Relaxed structures: I4/mmm Bi2O2Se(101) on P63/mmc CuScO2(10-10)

3 cells of Bi2O2Se(101) on 2 of CuScO2(10-10), with [11-1] along [1-210]; the film is strained by +2.0% and −4.1% in the plane and +1.0% along its normal. The learned potential PET-MAD placed the film on the substrate, for up to three pairs of terminations. DFT then relaxed up to 6 Å on each side of the interface, with the rest of the substrate held and the rest of the film rigid, and the same atoms of each slab alone.

The strained slab of I4/mmm Bi2O2Se(101) alone (36 Bi, 36 O and 18 Se atoms), relaxed in r2SCAN+rVV10:
90
Lattice="-6.4243 0 0 -3.2121 -11.3781 0 0 0 34.56" pbc="T T F"
Bi -7.591 -8.608 6.855
Bi -2.237 -4.816 6.856
Bi -3.308 -1.023 6.856
O -5.867 -10.269 7.034
O -6.938 -6.477 7.034
O -1.584 -2.684 7.034
Se -8.848 -11.228 7.903
Se -3.495 -7.435 7.903
Se -4.566 -3.642 7.904
O -6.764 -8.456 8.837
O -1.411 -4.663 8.838
O -2.481 -0.871 8.838
Bi -5.107 -10.012 9.033
Bi -6.178 -6.22 9.033
Bi -0.825 -2.427 9.033
Bi -8.445 -8.858 10.492
Bi -3.092 -5.066 10.492
Bi -4.162 -1.273 10.492
O -6.686 -10.491 10.739
O -7.757 -6.698 10.739
O -2.403 -2.906 10.739
Se -4.515 -7.708 11.702
Se -5.585 -3.915 11.702
Se -0.232 -0.123 11.702
O -7.716 -8.708 12.597
O -2.362 -4.915 12.597
O -3.433 -1.122 12.597
Bi -6.048 -10.295 12.947
Bi -7.119 -6.503 12.947
Bi -1.765 -2.71 12.947
Bi -2.976 -9.207 14.125
Bi -4.047 -5.415 14.125
Bi -5.118 -1.622 14.125
O -7.73 -10.803 14.477
O -2.376 -7.01 14.477
O -3.447 -3.217 14.477
Se -5.585 -8.033 15.409
Se -6.655 -4.24 15.409
Se -1.302 -0.448 15.409
O -8.796 -9.056 16.336
O -3.443 -5.263 16.336
O -4.513 -1.47 16.336
Bi -7.128 -10.643 16.686
Bi -8.199 -6.851 16.686
Bi -2.845 -3.058 16.686
Bi -4.057 -9.555 17.864
Bi -5.127 -5.763 17.864
Bi -6.198 -1.97 17.864
O -8.81 -11.15 18.217
O -3.457 -7.358 18.217
O -4.527 -3.565 18.217
Se -6.665 -8.381 19.148
Se -1.311 -4.588 19.148
Se -2.382 -0.796 19.148
O -3.452 -9.403 20.075
O -4.523 -5.611 20.075
O -5.594 -1.818 20.075
Bi -8.209 -10.991 20.425
Bi -2.855 -7.198 20.425
Bi -3.926 -3.406 20.425
Bi -5.137 -9.903 21.603
Bi -6.208 -6.11 21.603
Bi -0.854 -2.318 21.603
O -4.537 -7.706 21.956
O -5.608 -3.913 21.956
O -0.254 -0.12 21.956
Se -7.745 -8.729 22.888
Se -2.392 -4.936 22.888
Se -3.462 -1.143 22.888
O -4.506 -9.718 23.808
O -5.577 -5.925 23.808
O -6.647 -2.133 23.808
Bi -9.171 -11.339 24.073
Bi -3.817 -7.546 24.073
Bi -4.888 -3.753 24.073
Bi -6.09 -10.19 25.523
Bi -7.161 -6.398 25.523
Bi -1.808 -2.605 25.523
O -5.491 -7.96 25.721
O -6.562 -4.167 25.721
O -1.209 -0.374 25.721
Se -8.748 -8.974 26.624
Se -3.395 -5.181 26.624
Se -4.466 -1.389 26.624
O -5.31 -9.939 27.53
O -6.38 -6.146 27.53
O -1.027 -2.354 27.53
Bi -4.66 -7.811 27.704
Bi -5.731 -4.019 27.704
Bi -0.377 -0.226 27.704
